Relaxed crystal structures

ZnMn2Se4 (Fd-3m), relaxed in r2SCANh:
{"group": "Fd-3m", "origin": 2, "cell": {"a": 10.683}, "sites": [["Zn", "8a", 0.125, 0.125, 0.125], ["Mn", "16d", 0.5, 0.5, 0.5], ["Se", "32e", 0.2573, 0.2573, 0.2573]]}

ZrV2Se4 (Cm), relaxed in r2SCAN:
{"group": "Cm", "cell": {"a": 13.728, "b": 3.717, "c": 6.501, "beta": 116.84}, "sites": [["Zr", "2a", 0, 0, 0], ["V", "2a", 0.2559, 0, 0.2853], ["V", "2a", 0.5111, 0, 0.5727], ["Se", "2a", 0.1404, 0, 0.8331], ["Se", "2a", 0.3673, 0, 0.7286], ["Se", "2a", 0.626, 0, 0.3228], ["Se", "2a", 0.888, 0, 0.2654]]}

ZrV2Se4 (C2/m), relaxed in r2SCAN:
{"group": "C2/m", "cell": {"a": 13.707, "b": 3.792, "c": 6.568, "beta": 118.23}, "sites": [["Zr", "2a", 0, 0, 0], ["V", "4i", 0.2572, 0, 0.2869], ["Se", "4i", 0.1212, 0, 0.4572], ["Se", "4i", 0.362, 0, 0.024]]}

NiCr2Se4 (Fd-3m), relaxed in r2SCAN:
{"group": "Fd-3m", "origin": 2, "cell": {"a": 10.334}, "sites": [["Ni", "8a", 0.125, 0.125, 0.125], ["Cr", "16d", 0.5, 0.5, 0.5], ["Se", "32e", 0.2561, 0.2561, 0.2561]]}
